Relaxed structures: amorphous SiO2/HfO2 with an oxide layer of 75% Ho and 25% Dy

Each slab has the added oxide between SiO2 below and HfO2 above. Learned potentials melted, quenched and relaxed it. DFT then relaxed only its middle, for up to 12 steps.

A slab (Dy2Hf24Ho6O108Si24), relaxed in r2SCAN:
164
Lattice="10.5 0 0 0 10.5 0 0 0 29" pbc="T T F"
O 7.487 4.775 5.054
O 4.785 4.361 5.163
O 6.222 2.207 5.326
O 2.153 3.563 5.523
O 9.976 4.324 5.487
O 9.567 6.902 5.519
Si 6.265 3.812 5.612
O 1.538 8.068 5.739
O 0.274 1.742 5.813
Si 8.825 5.439 5.817
O 9.984 9.557 5.908
O 6.051 10.086 5.886
O 8.296 1.01 5.98
Si 3.409 4.463 6.046
Si 0.625 3.317 6.057
O 2.889 5.972 6.068
O 4.306 8.141 6.143
Si 6.728 1.001 6.31
Si 10.488 8.053 6.257
Si 9.77 0.587 6.401
Si 2.859 7.511 6.508
Si 5.507 8.925 6.889
O 6.395 3.799 7.233
O 8.242 5.737 7.303
O 6.797 7.999 7.327
O 0.604 3.731 7.612
O 3.838 4.085 7.58
O 6.477 1.127 7.938
O 0.049 7.833 7.909
O 9.853 0.628 8.008
Si 7.15 6.618 8.12
O 2.609 7.785 8.091
Si 5.287 4.387 8.242
O 4.895 9.647 8.208
O 5.663 5.964 8.308
Si 1.256 8.163 8.962
Si 5.986 0.033 9.061
Si 0.965 3.441 9.168
Si 0.288 0.62 9.304
O 1.345 1.847 9.284
O 1.123 9.753 9.4
O 7.813 6.98 9.534
O 7.215 9.599 9.614
O 5.341 3.771 9.73
O 1.979 4.411 9.892
O 10.009 3.568 9.959
O 1.188 7.366 10.323
O 5.363 0.673 10.41
O 9.611 0.975 10.422
Si 7.567 8.27 10.467
O 7.599 2.944 10.699
Si 9.139 2.499 10.761
Si 6.185 3.654 11.097
Ho 1.958 5.818 11.443
O 6.26 7.896 11.392
O 8.894 8.455 11.354
O 6.328 5.134 11.785
O 3.992 6.432 11.825
Si 5.6 0.968 11.997
O 5.493 2.595 12.133
Si 5.539 6.562 12.073
O 9.515 2.496 12.374
O 1.637 1.786 12.47
O 7.034 0.415 12.607
O 0.763 4.416 12.747
Si 9.733 8.421 12.75
O 4.579 0.102 12.947
Si 0.576 2.845 12.918
O 0.142 9.778 12.873
O 10.467 7.043 13.12
Ho 2.367 10.467 13.432
Ho 9.018 0.626 13.647
O 5.929 7.029 13.636
O 8.535 8.809 13.877
Ho 6.247 9.301 13.954
O 0.13 2.596 14.506
O 8.185 4.915 14.545
Ho 10.262 5.389 14.503
O 2.646 8.659 14.559
O 4.825 4.648 14.906
O 2.046 5.405 15.014
Hf 6.513 5.702 15.019
O 2.221 1.041 15.34
O 10.152 0.296 15.523
O 7.222 10.35 15.573
Si 0.733 1.544 15.666
Si 3.442 4.817 15.755
Hf 2.05 7.397 15.832
O 0.01 7.078 16.143
Dy 8.86 8.937 16.199
O 7.06 7.045 16.329
O 3.708 6.362 16.45
O 3.23 3.548 16.676
O 0.527 2.386 17.008
Ho 3.467 1.619 17.745
Dy 6.937 1.017 17.794
O 2.016 8.07 17.775
O 5.016 0.017 17.947
O 8.932 10.377 18.001
O 8.858 5.381 18.132
O 8.731 7.874 18.119
O 5.291 5.383 18.231
O 1.718 5.542 18.226
O 5.292 7.881 18.244
O 1.632 0.38 18.273
O 5.604 2.608 18.344
Hf 6.971 6.676 18.435
Hf 10.492 6.683 18.357
Hf 3.63 6.722 18.518
Hf 10.296 1.361 18.578
O 8.47 2.45 18.64
O 3.269 2.944 19.478
Hf 5.119 3.98 19.61
Hf 1.845 9.413 19.632
Hf 5.178 9.391 19.636
Hf 8.874 4.097 19.655
Hf 1.774 4.193 19.725
O 0.134 8.154 19.712
Hf 8.724 9.197 19.726
O 0.201 2.943 19.76
O 3.438 8.14 19.931
O 7.007 0.068 19.966
O 7.072 7.974 19.988
O 7.034 5.05 20.061
O 10.473 5.459 20.142
O 3.525 0.128 20.182
O 10.419 0.118 20.21
O 3.524 5.406 20.155
O 1.759 4.208 21.804
O 5.261 4.205 21.802
O 8.756 4.207 21.801
O 1.763 9.457 21.808
O 5.257 9.456 21.802
O 8.758 9.455 21.804
O 1.759 1.485 22
O 5.257 1.484 22.001
O 8.758 1.482 21.998
O 1.759 6.736 21.998
O 5.259 6.733 21.996
O 8.759 6.734 21.998
Hf 0.008 0.372 22.289
Hf 3.508 0.37 22.29
Hf 7.006 0.371 22.286
Hf 0.008 5.623 22.286
Hf 3.509 5.621 22.284
Hf 7.008 5.621 22.285
Hf 1.758 2.958 23.388
Hf 5.258 2.958 23.389
Hf 8.757 2.959 23.386
Hf 1.76 8.207 23.39
Hf 5.259 8.208 23.386
Hf 8.759 8.208 23.389
O 0.008 1.813 23.813
O 3.506 1.812 23.815
O 7.009 1.813 23.811
O 0.005 4.255 23.759
O 3.51 4.253 23.76
O 7.008 4.255 23.762
O 0.01 7.062 23.813
O 3.51 7.06 23.811
O 7.009 7.062 23.81
O 0.008 9.503 23.764
O 3.512 9.503 23.766
O 7.006 9.504 23.761

A slab (Dy2Hf24Ho6O108Si24), relaxed in r2SCAN:
164
Lattice="10.5 0 0 0 10.5 0 0 0 29" pbc="T T F"
O 8.751 1.072 5.123
O 0.899 1.515 5.24
O 9.747 3.645 5.33
O 7.981 8.925 5.4
O 6.188 0.344 5.601
O 9.071 6.394 5.607
O 3.649 1.097 5.655
Si 9.928 2.061 5.71
Si 7.746 10.481 5.84
O 7.373 4.471 5.979
Si 8.949 4.845 6.112
Si 2.13 1.106 6.238
Si 8.864 7.868 6.282
O 10.311 8.581 6.361
Si 5.07 1.144 6.453
O 5.533 2.681 6.619
O 1.906 10.106 6.815
Si 6.373 3.944 7.13
O 9.815 1.931 7.339
O 8.029 0.079 7.446
O 2.064 2.247 7.372
O 5.334 5.141 7.471
Si 0.784 9.171 7.498
O 9.45 4.824 7.669
O 8.181 7.773 7.767
O 4.922 0.519 7.953
O 1.421 7.861 8.184
Si 9.256 0.728 8.278
O 7.304 3.575 8.423
O 10.433 10.126 8.51
O 3.167 4.187 8.62
Si 4.35 5.271 8.739
Si 2.384 2.801 8.835
O 3.718 6.763 8.819
Si 8.46 4.603 8.959
O 3.243 9.392 9.146
Si 4.101 0.229 9.268
Si 7.778 7.52 9.282
Si 2.65 7.872 9.278
O 7.682 5.93 9.434
O 6.347 8.261 9.553
O 8.763 1.222 9.726
O 3.241 1.585 9.681
O 1.104 3.008 9.755
O 5.101 4.886 10.09
O 9.318 4.138 10.219
O 8.902 8.109 10.291
O 5.128 10.496 10.515
O 2.304 7.681 10.847
Si 0.119 3.528 10.936
Si 5.854 9.051 10.883
Si 8.939 1.206 11.354
Si 5.01 4.593 11.687
O 4.778 8.194 11.707
Si 8.728 8.832 11.738
O 10.104 2.247 11.785
O 7.145 9.245 11.795
O 9.497 10.251 11.798
O 5.3 2.962 11.861
O 0.852 4.542 11.936
O 7.578 1.626 12.068
O 3.438 4.699 12.145
Ho 3.563 1.219 12.246
Si 3.153 8.233 12.163
O 5.992 5.547 12.439
O 2.804 9.768 12.456
Si 6.302 2.16 12.94
Si 2.125 4.197 12.942
O 9.195 7.867 12.927
O 2.143 2.575 13.114
O 5.34 0.931 13.347
O 3.24 7.252 13.413
Dy 5.674 7.133 13.892
O 6.736 3.127 14.115
O 1.817 4.712 14.445
Si 8.518 7.74 14.434
O 7.201 8.695 14.359
O 7.908 6.259 14.658
Ho 0.518 2.74 15.099
O 5.255 5.467 15.29
O 1.617 0.736 15.512
Hf 7.06 4.525 15.502
Ho 3.04 6.412 15.462
O 9.445 8.353 15.584
O 9.227 0.772 15.706
O 8.988 3.523 15.682
O 4.698 8.076 15.66
Ho 7.204 10.264 15.905
Dy 3.535 9.926 16.029
O 1.805 8.326 16.068
O 5.343 0.725 16.241
Hf 0.23 9.908 16.192
O 6.793 3.317 17.095
O 0.515 3.169 17.205
Hf 8.846 2.382 17.368
O 7.303 8.786 17.547
O 7.301 6.021 17.629
O 3.339 6.085 17.633
O 3.643 3.241 17.677
O 0.199 0.786 17.834
O 7.383 0.969 17.848
O 0.095 6.325 17.815
Ho 5.413 7.466 17.834
O 3.438 0.722 17.893
Hf 5.307 2.023 17.906
O 3.55 8.672 17.918
O 0.027 8.796 17.898
Hf 1.958 2.131 18.235
Hf 8.876 7.409 18.161
Hf 1.79 7.547 18.248
O 8.739 3.623 18.941
Ho 0.131 4.767 19.313
Hf 3.662 4.779 19.258
Hf 7.082 4.828 19.33
O 5.462 3.627 19.368
Hf 7.213 10.09 19.395
O 5.498 8.948 19.499
Hf 3.686 9.952 19.48
Hf 0.033 10.121 19.509
O 1.979 3.609 19.557
O 8.814 8.82 19.649
O 5.366 0.957 19.708
O 5.357 6.134 19.694
O 1.819 8.934 19.706
O 1.979 6.206 19.814
O 8.761 6.175 19.812
O 8.915 0.875 19.919
O 1.818 0.951 19.894
O 0.133 5.042 21.514
O 3.625 5.035 21.512
O 7.126 5.036 21.509
O 0.125 10.292 21.509
O 3.627 10.287 21.507
O 7.131 10.285 21.508
O 0.128 2.32 21.7
O 3.628 2.313 21.704
O 7.13 2.312 21.703
O 0.13 7.568 21.703
O 3.628 7.561 21.706
O 7.13 7.562 21.704
Hf 1.876 1.201 21.989
Hf 5.378 1.199 21.991
Hf 8.88 1.2 21.993
Hf 1.878 6.449 21.998
Hf 5.378 6.448 21.995
Hf 8.88 6.451 21.994
Hf 0.129 3.785 23.095
Hf 3.627 3.784 23.095
Hf 7.129 3.784 23.093
Hf 0.129 9.038 23.093
Hf 3.629 9.035 23.092
Hf 7.13 9.035 23.093
O 1.876 2.636 23.519
O 5.379 2.636 23.517
O 8.88 2.636 23.521
O 1.879 5.079 23.474
O 5.377 5.077 23.467
O 8.876 5.078 23.465
O 1.879 7.889 23.522
O 5.379 7.887 23.518
O 8.88 7.887 23.52
O 1.877 10.33 23.462
O 5.378 10.328 23.464
O 8.877 10.328 23.468

A slab (Dy2Hf24Ho6O108Si24), relaxed in r2SCAN:
164
Lattice="10.5 0 0 0 10.5 0 0 0 30" pbc="T T F"
O 8.5 3.417 5.311
O 6.526 1.433 5.829
Si 7.221 2.867 6.23
O 3.839 0.305 6.399
O 5.876 3.805 6.443
Si 9.366 3.855 6.7
Si 5.399 0.698 6.795
O 0.466 3.497 6.92
O 9.153 5.465 6.853
O 6.089 9.77 7.063
O 1.533 9.385 7.25
Si 2.679 0.043 7.547
O 3.312 3.668 7.543
O 8.234 2.994 7.583
O 7.688 7.738 7.641
O 1.906 1.447 7.778
Si 1.785 3.06 7.845
Si 4.943 3.433 7.754
O 5.182 1.82 7.986
Si 8.811 6.591 7.973
O 10.291 7.312 8.166
Si 6.584 8.789 8.23
Si 1.046 8.331 8.429
O 5.672 4.279 8.934
O 2.461 7.602 8.872
O 5.242 8.067 8.853
O 3.459 9.999 8.893
O 8.081 5.749 9.171
O 1.367 3.552 9.342
O 7.314 9.8 9.279
Si 3.756 8.474 9.424
O 0.505 9.265 9.643
Si 6.88 4.872 9.814
O 7.66 3.805 10.752
O 6.007 5.758 10.848
Si 1.707 3.754 10.877
Si 7.5 9.812 10.905
O 3.25 3.28 11.033
O 3.902 8.492 11.058
Si 0.04 8.947 11.175
O 9.001 9.374 11.228
O 1.547 5.28 11.386
O 6.503 8.671 11.488
O 0.124 7.395 11.612
O 7.148 0.719 11.653
O 0.732 2.824 11.823
Si 8.267 4.162 12.221
O 9.589 5.056 12.187
Si 5.093 8.323 12.159
O 0.997 9.752 12.198
Si 0.417 5.986 12.34
Si 5.769 5.476 12.418
Si 3.798 3.056 12.543
O 4.292 1.611 12.842
O 5.009 6.831 12.792
O 8.425 2.737 12.93
O 4.759 4.315 12.913
Si 7.684 1.294 13.097
O 7.199 5.081 13.061
Si 0.995 2.745 13.427
O 8.855 0.268 13.515
O 2.495 3.481 13.519
O 5.05 9.08 13.621
Si 1.237 10.101 13.755
O 0.971 1.204 13.904
O 0.853 6.027 13.898
O 6.676 1.437 14.353
O 2.625 9.737 14.422
O 0.136 3.411 14.591
Ho 4.504 0.592 14.71
O 0.113 9.427 14.756
Ho 2.912 5.266 15.046
O 3.517 7.279 15.011
Si 4.931 8.059 14.99
Si 9.151 10.166 14.986
O 6.122 7.066 15.271
O 8.078 9.147 15.475
O 2.873 1.822 15.582
Ho 10.343 5.241 15.851
O 9.187 0.919 16.055
O 4.501 4.414 16.139
O 4.752 9.206 16.181
Ho 0.69 1.886 16.331
Dy 7.406 2.279 16.416
Ho 2.375 8.594 16.421
O 5.309 1.527 16.702
O 8.868 3.844 16.847
O 1.745 3.894 16.816
O 1.561 6.417 16.772
Ho 7.393 7.729 16.79
Hf 3.775 2.797 16.96
O 1.464 10.46 16.994
O 9.061 6.442 17.098
O 7.297 1.289 18.428
Dy 5.209 0.018 18.474
O 3.246 1.383 18.528
Hf 8.531 5.076 18.539
Hf 1.915 5.267 18.499
O 3.223 9.171 18.544
O 10.456 1.5 18.576
O 6.75 3.88 18.558
O 3.663 6.49 18.593
O 6.774 6.457 18.562
O 7.177 9.163 18.553
O 3.581 3.954 18.75
O 0.012 4.518 18.828
O 10.401 9.29 18.791
Hf 1.648 0.066 18.99
Hf 8.806 0.109 19.083
Hf 5.213 5.287 19.136
O 1.516 6.802 19.852
O 8.82 6.766 19.973
Hf 3.467 7.902 20.127
O 5.236 1.501 20.167
Hf 6.972 2.571 20.165
Hf 0.001 2.862 20.174
Hf 6.952 7.88 20.17
Hf 10.418 7.918 20.248
Hf 3.423 2.554 20.268
O 1.648 1.51 20.494
O 8.76 1.478 20.522
O 8.624 4.003 20.511
O 5.195 9.196 20.47
O 1.783 4.029 20.601
O 5.234 6.701 20.566
O 5.244 3.986 20.704
O 1.755 9.233 20.675
O 8.633 9.271 20.687
O 3.458 2.858 22.303
O 6.955 2.862 22.306
O 10.461 2.866 22.302
O 3.46 8.11 22.294
O 6.96 8.114 22.299
O 10.459 8.115 22.302
O 3.461 0.137 22.497
O 6.961 0.141 22.491
O 10.461 0.142 22.489
O 3.459 5.384 22.49
O 6.961 5.388 22.493
O 10.458 5.393 22.5
Hf 1.706 4.274 22.785
Hf 5.209 4.269 22.784
Hf 8.71 4.276 22.787
Hf 1.71 9.524 22.781
Hf 5.211 9.523 22.781
Hf 8.711 9.525 22.781
Hf 3.46 1.607 23.887
Hf 6.961 1.607 23.887
Hf 10.461 1.609 23.883
Hf 3.461 6.857 23.878
Hf 6.961 6.86 23.882
Hf 10.46 6.863 23.887
O 1.709 0.459 24.31
O 5.213 0.46 24.308
O 8.711 0.459 24.309
O 1.706 2.901 24.259
O 5.205 2.902 24.263
O 8.712 2.901 24.257
O 1.712 5.712 24.311
O 5.21 5.711 24.305
O 8.708 5.712 24.316
O 1.712 8.153 24.253
O 5.209 8.152 24.252
O 8.709 8.154 24.255

A slab (Dy2Hf24Ho6O108Si24), relaxed in r2SCAN:
164
Lattice="10.5 0 0 0 10.5 0 0 0 29" pbc="T T F"
O 1.021 2.878 5.19
O 8.848 3.365 5.17
O 9.662 0.844 5.32
O 8.934 8.699 5.317
O 3.728 3.622 5.355
O 1.872 5.429 5.377
O 8.555 5.945 5.399
O 5.6 1.878 5.658
Si 10.038 2.383 5.71
O 6.349 4.383 5.652
Si 2.183 3.877 5.785
Si 7.954 4.515 5.916
O 3.03 7.819 6.004
Si 5.149 3.364 6.104
Si 9.135 7.288 6.119
Si 8.817 10.15 6.052
O 4.617 9.996 6.172
O 7.244 10.468 6.169
Si 1.817 6.752 6.332
O 0.26 7.228 6.296
Si 5.798 0.552 6.549
Si 4.233 8.568 6.839
O 5.679 7.827 7.034
O 10.024 2.492 7.338
O 2.139 3.711 7.406
O 8.171 4.303 7.531
O 8.223 7.359 7.478
O 9.385 9.998 7.553
O 4.959 3.397 7.731
O 2.187 6.271 7.843
O 5.723 0.973 8.131
Si 6.803 7.678 8.203
Si 9.48 3.697 8.28
O 0.044 4.913 8.382
Si 1.66 4.864 8.439
O 3.749 8.803 8.353
O 1.15 9.013 8.351
Si 10.202 9.527 8.835
Si 5.255 2.299 8.88
O 6.465 6.325 9.064
O 7.044 8.821 9.375
Si 2.46 8.919 9.376
O 3.876 1.928 9.582
O 9.046 2.933 9.57
O 9.561 8.38 9.777
O 10.02 0.417 9.859
O 2.049 4.185 9.851
O 6.335 2.611 9.993
O 2.435 10.385 10.119
O 2.272 7.807 10.521
Si 9.558 1.802 10.585
Si 6.717 5.963 10.611
Si 8.155 8.568 10.574
Si 3.388 1.002 10.786
O 7.474 4.601 10.968
Si 1.675 3.414 11.232
O 7.766 7.108 11.247
O 0.279 2.579 11.335
Si 7.015 3.061 11.393
O 5.328 6.096 11.408
O 4.46 0.204 11.696
O 8.315 2 11.676
O 2.671 2.168 11.712
O 8.339 9.598 11.792
O 1.69 4.65 12.249
Ho 1.759 7.356 12.532
O 6.036 3.049 12.629
O 5.156 8.333 12.752
Si 5.059 6.71 12.901
Si 4.299 9.69 12.983
O 10.098 8.116 13.06
O 2.7 9.274 13.089
O 3.578 6.238 13.328
Si 9.198 9.519 13.253
O 10.173 0.314 13.512
Ho 8.423 6.475 13.52
O 8.466 4.411 13.578
O 6.239 6.191 13.893
Ho 9.503 2.643 14.068
Hf 2.565 4.303 14.079
Ho 1.799 0.53 14.222
O 1.41 2.686 14.282
O 4.705 10.497 14.307
O 8.035 9.448 14.386
Ho 6.288 3.954 14.593
O 1.433 5.692 14.792
O 7.608 2.189 15.23
O 4.07 3.696 15.222
Dy 6.507 0.129 15.524
O 9.15 6.547 15.482
O 9.852 3.574 15.971
O 2.114 10.39 16.102
Hf 0.117 5.496 16.287
O 6.995 4.598 16.574
Hf 8.194 3.102 17.201
Dy 7.783 6.835 17.189
O 6.592 8.951 17.252
Ho 3.317 3.21 17.442
O 0.95 7.154 17.394
O 6.989 1.224 17.511
O 4.442 1.276 17.504
O 9.467 1.235 17.716
O 1.58 4.69 17.799
O 4.27 5.154 17.773
O 3.766 8.383 17.838
O 9.169 8.463 17.79
O 9.241 5.088 17.854
Hf 2.923 10.376 17.87
Hf 2.825 6.565 18.226
Hf 8.177 10.148 18.225
O 1.951 1.758 18.326
O 6.858 3.294 18.992
O 6.573 6.694 18.977
O 1.363 9.862 19.01
Hf 0.18 8.205 19.147
Hf 0.274 1.275 19.22
Hf 5.648 1.454 19.169
Hf 5.425 8.478 19.154
Hf 5.62 4.91 19.265
Hf 0.141 5.035 19.323
O 4.331 3.143 19.601
O 6.733 10.138 19.594
O 9.925 3.137 19.662
O 1.553 6.622 19.74
O 4.235 10.243 19.654
O 4.221 6.713 19.782
O 9.47 6.651 19.791
O 9.5 10.117 19.768
O 0.188 1.406 21.361
O 5.441 1.409 21.38
O 0.188 4.901 21.364
O 5.438 4.907 21.38
O 0.188 8.407 21.362
O 5.441 8.403 21.379
O 2.913 1.405 21.567
O 8.159 1.402 21.564
O 2.914 4.902 21.57
O 8.159 4.904 21.558
O 2.915 8.406 21.569
O 8.16 8.402 21.555
Hf 9.277 3.154 21.843
Hf 9.279 6.653 21.842
Hf 9.277 10.153 21.841
Hf 4.03 3.153 21.866
Hf 4.031 6.655 21.863
Hf 4.029 10.156 21.862
Hf 1.436 1.403 22.951
Hf 6.695 1.401 22.962
Hf 1.44 4.9 22.952
Hf 6.696 4.903 22.959
Hf 1.44 8.404 22.95
Hf 6.697 8.4 22.957
O 0.146 3.152 23.317
O 5.401 3.157 23.339
O 0.147 6.654 23.317
O 5.4 6.654 23.339
O 0.144 10.159 23.316
O 5.4 10.156 23.334
O 2.588 3.15 23.387
O 7.844 3.154 23.375
O 2.586 6.653 23.379
O 7.844 6.653 23.373
O 7.843 10.147 23.376
O 2.585 10.153 23.383

A slab (Dy2Hf24Ho6O108Si24), relaxed in r2SCAN:
164
Lattice="10.5 0 0 0 10.5 0 0 0 29" pbc="T T F"
O 0.058 4.29 5.091
O 0.013 8.662 5.083
O 9.067 2.102 5.199
O 8.322 10.027 5.162
O 1.52 6.485 5.334
O 8.272 7.332 5.357
O 2.578 8.879 5.423
O 6.614 1.457 5.481
O 2.605 4.09 5.456
O 8.034 4.657 5.553
Si 9.034 8.709 5.733
Si 8.101 0.973 5.836
Si 9.26 3.594 5.76
Si 1.323 4.971 5.831
Si 1.286 8.006 5.811
O 4.821 10.1 5.846
O 4.25 2.17 5.94
O 4.728 7.453 5.977
Si 5.319 1.043 6.336
O 4.949 4.838 6.279
Si 3.943 8.838 6.273
Si 3.852 3.66 6.368
Si 8.076 6.075 6.36
Si 5.199 6.271 6.983
O 6.773 6.34 7.244
O 9.481 3.463 7.377
O 9.29 6.03 7.442
O 1.049 8.034 7.424
O 9.126 8.83 7.357
O 8.233 0.871 7.458
O 1.112 4.947 7.459
O 5.707 0.946 7.926
O 3.523 3.583 7.929
O 3.565 8.89 7.852
Si 10.117 4.784 8.081
O 4.507 6.543 8.43
Si 10.39 8.672 8.36
Si 7.152 0.854 8.678
O 1.491 1.993 8.705
O 0.306 10.152 8.737
Si 3.96 7.921 9.079
Si 2.83 2.879 9.167
O 7.727 2.076 9.633
O 10.017 7.732 9.633
Si 0.827 0.812 9.671
O 10.101 5.005 9.666
O 7.032 10.112 9.711
O 3.853 1.843 9.862
O 2.579 7.892 9.912
O 5.171 8.361 10.028
O 2.615 4.023 10.328
Si 10.121 6.393 10.548
O 2.01 0.222 10.619
O 10.08 1.255 10.621
Si 6.021 9.465 10.834
Si 8.594 1.931 11.016
Si 3.421 0.879 11.098
O 4.801 0.011 11.337
O 0.996 6.434 11.373
Si 2.329 7.343 11.409
Si 3.47 4.638 11.591
O 3.542 6.264 11.626
O 5.082 4.308 11.652
O 9.001 6.269 11.686
O 9.21 3.134 11.932
O 7.538 1.365 12.136
O 6.729 8.976 12.158
O 3.189 1.579 12.509
O 2.446 8.322 12.642
O 2.691 4.189 12.918
Ho 0.799 2.961 12.973
O 7.459 4.766 13.046
Si 5.847 4.58 13.074
Si 8.829 5.718 13.208
Dy 5.206 0.988 13.497
Hf 8.072 2.636 13.757
O 5.784 3.149 13.852
O 9.912 4.68 13.873
O 5.101 5.691 13.971
Ho 3.747 7.443 14.082
O 8.544 6.951 14.188
O 9.788 1.781 14.315
Ho 7.315 8.924 14.269
O 5.057 9.413 14.412
O 7.279 0.825 14.711
O 1.544 3.015 14.934
Ho 3.637 3.977 14.996
O 4.099 1.51 15.305
O 2.611 5.976 15.291
O 9.092 9.411 15.428
O 2.229 10.186 15.509
O 8.152 3.307 15.715
Hf 8.921 0.757 16.045
Hf 2.068 1.482 16.234
Ho 10.276 3.88 16.189
Hf 4.112 9.967 16.152
Dy 9.266 7.337 16.328
O 3.916 7.915 16.327
O 6.976 7.935 16.316
O 0.144 1.688 16.928
O 5.512 4.638 16.871
O 2.841 3.421 16.968
O 0.372 5.785 17.011
Hf 2.135 6.768 17.076
O 0.903 8.379 17.097
Hf 5.596 6.712 17.197
O 8.152 5.447 17.305
Hf 7.199 3.585 17.58
O 3.203 0.73 17.726
O 7.995 1.718 17.68
O 5.371 9.834 17.719
O 3.713 6.09 18.114
O 9.241 10.161 18.062
Hf 3.907 4.109 18.406
O 9.674 3.626 18.475
O 9.169 7.552 18.597
O 5.312 2.664 18.661
Ho 7.294 9.017 18.698
O 6.264 7.144 18.88
Hf 0.258 8.859 18.874
Hf 4.718 0.709 19.05
Hf 9.747 1.576 18.976
Hf 9.075 5.548 19.177
O 0.883 0.158 19.495
O 6.591 0.375 19.532
O 2.459 3.966 19.637
O 7.378 4.341 19.566
O 1.475 7.399 19.596
O 8.532 1.58 20.577
O 3.688 10.36 20.63
O 0.465 2.151 20.766
O 0.111 5.301 20.815
O 8.456 6.42 20.982
O 8.628 9.251 21.038
O 5.039 5.634 21.098
O 5.943 9.008 21.179
Hf 1.547 3.803 21.344
Hf 6.973 0.354 21.447
Hf 1.832 0.458 21.379
Hf 6.531 4.115 21.365
O 5.836 2.194 21.519
Hf 1.438 7.064 21.601
O 0.981 9.033 21.715
O 2.859 2.353 21.871
Hf 7.11 7.537 22.127
Hf 9.53 2.039 22.289
O 2.475 5.259 22.35
O 8.164 3.534 22.411
Hf 9.319 5.347 22.507
Hf 4.318 9.174 22.582
Hf 9.703 9.317 22.748
O 7.041 5.61 22.813
O 3.022 7.587 22.808
O 0.351 0.589 22.9
O 0.127 3.727 22.932
Hf 4.329 5.847 22.913
O 8.353 0.495 22.955
Hf 4.445 1.944 22.952
O 10.402 7.007 22.992
O 3.123 0.236 23.112
O 5.637 0.255 23.073
O 5.407 7.56 23.346
O 4.776 3.894 23.427
O 8.169 8.295 23.519

A slab (Dy2Hf24Ho6O108Si24), relaxed in r2SCAN:
164
Lattice="10.5 0 0 0 10.5 0 0 0 29" pbc="T T F"
O 4.976 3.59 5.232
O 7.311 4.863 5.283
O 5.118 6.359 5.292
O 6.064 8.851 5.344
O 5.819 0.955 5.433
O 8.697 2.614 5.538
O 8.28 0.032 5.564
O 0.345 1.408 5.61
O 3.318 1.573 5.71
Si 5.746 4.946 5.748
O 3.46 8.271 5.947
Si 4.845 2.131 5.984
O 9.864 5.05 6.041
Si 5.002 7.804 6.021
Si 6.719 10.214 5.969
Si 9.296 1.217 6.114
Si 8.514 4.124 6.095
Si 1.825 1.175 6.288
O 1.703 10.051 6.293
O 1.164 7.209 6.499
Si 2.095 8.552 6.774
Si 0.31 5.913 7.073
O 5.679 4.941 7.381
O 5.481 2.404 7.494
O 1.847 2.175 7.576
O 7.958 3.794 7.592
O 5.318 7.782 7.621
O 6.62 9.999 7.606
O 9.252 0.925 7.743
O 1.253 4.799 7.805
Si 6.4 3.652 8.065
O 9.771 6.56 8.098
O 2.117 8.838 8.372
Si 1.799 3.466 8.554
Si 5.643 9.071 8.555
O 8.858 8.914 8.772
Si 8.507 10.465 8.828
O 3.344 3.791 8.914
O 4.357 10.012 8.873
Si 9.286 7.436 9.343
O 5.99 3.587 9.642
Si 3.068 9.283 9.617
O 0.695 3.145 9.658
O 7.965 6.596 9.795
O 6.452 8.694 9.896
O 8.138 0.641 10.177
Si 4.351 3.577 10.184
O 5.321 6.375 10.257
O 3.599 8.048 10.418
O 10.387 7.615 10.486
O 2.383 10.451 10.515
Ho 9.488 3.761 10.559
Si 6.63 7.189 10.559
O 3.959 2.083 10.709
O 2.145 6.118 10.688
Si 3.787 6.397 11.056
O 4.05 4.681 11.271
Si 0.796 6.563 11.435
Si 2.848 1.184 11.466
O 10.305 5.29 11.625
O 1.549 1.954 12.023
O 9.472 2.365 12.13
O 7.102 7.26 12.102
Dy 8.121 0.55 12.545
O 3.968 6.879 12.59
O 3.564 0.678 12.831
O 1.117 7.421 12.784
Si 0.249 1.64 12.924
O 6.045 10.457 12.88
O 10.317 0.069 13.001
O 5.473 2.633 13.095
O 7.269 4.775 13.209
Si 5.006 1.087 13.411
Si 7.486 6.441 13.464
O 9.028 6.518 13.91
Si 6.535 3.492 14.021
O 8.132 9.403 13.997
Ho 10.143 8.455 14.103
Hf 2.901 7.407 14.151
O 0.192 2.324 14.377
O 7.695 2.362 14.351
Ho 9.484 4.267 14.647
O 6.616 7.107 14.647
Hf 6.227 9.267 14.768
O 5.099 0.767 14.986
O 0.734 5.07 15.147
O 4.421 8.316 15.076
O 3.257 5.814 15.162
O 1.421 8.275 15.3
O 6.044 4.138 15.39
Ho 5.2 6.069 16.091
O 2.526 2.994 16.169
O 2.016 0.181 16.355
Dy 0.658 1.832 16.466
O 6.762 9.882 16.527
Ho 3.834 1.384 16.649
Hf 2.005 4.915 16.589
Ho 7.477 2.019 16.713
O 9.055 3.557 16.677
Hf 1.561 8.92 17.27
O 10.188 9.277 17.381
O 5.508 2.452 17.5
O 3.774 5.502 17.639
O 0.886 6.456 17.57
O 9.347 1.319 17.82
O 5.758 7.206 17.922
O 4.392 10.112 17.94
O 0.913 3.48 18.06
Hf 6.168 9.104 18.371
Hf 9.463 3.186 18.906
O 1.585 10.262 18.945
O 7.505 3.061 18.961
O 2.559 7.821 18.956
O 3.107 2.015 19.076
O 7.867 9.691 19.102
Hf 9.787 10.165 19.174
Hf 4.179 6.567 19.325
Hf 5.586 3.002 19.37
Hf 0.89 6.614 19.491
Hf 3.441 10.436 19.626
O 2.444 5.216 19.846
Hf 1.866 3.328 19.866
O 0.013 1.759 20.019
O 10.387 4.777 19.995
O 5.181 4.888 20.012
O 10.432 8.335 20.006
O 4.93 8.566 20.003
O 5.215 1.213 20.106
O 3.736 3.194 21.679
O 8.987 3.19 21.678
O 3.739 6.687 21.674
O 8.986 6.692 21.674
O 3.736 10.203 21.671
O 8.985 10.202 21.67
O 1.012 3.192 21.878
O 6.262 3.189 21.868
O 1.009 6.689 21.871
O 6.26 6.685 21.875
O 1.009 10.194 21.868
O 6.259 10.188 21.871
Hf 5.143 1.439 22.16
Hf 10.393 1.442 22.163
Hf 5.144 4.936 22.165
Hf 10.395 4.939 22.166
Hf 5.149 8.437 22.161
Hf 10.396 8.442 22.158
Hf 2.48 3.19 23.265
Hf 7.727 3.186 23.261
Hf 2.481 6.689 23.257
Hf 7.731 6.686 23.259
Hf 2.48 10.194 23.255
Hf 7.732 10.191 23.257
O 3.769 1.442 23.634
O 9.018 1.438 23.635
O 3.771 4.941 23.637
O 9.019 4.941 23.634
O 3.773 8.443 23.627
O 9.023 8.443 23.627
O 1.327 1.439 23.689
O 6.576 1.439 23.686
O 1.331 4.943 23.692
O 6.579 4.934 23.69
O 1.334 8.442 23.68
O 6.584 8.437 23.686
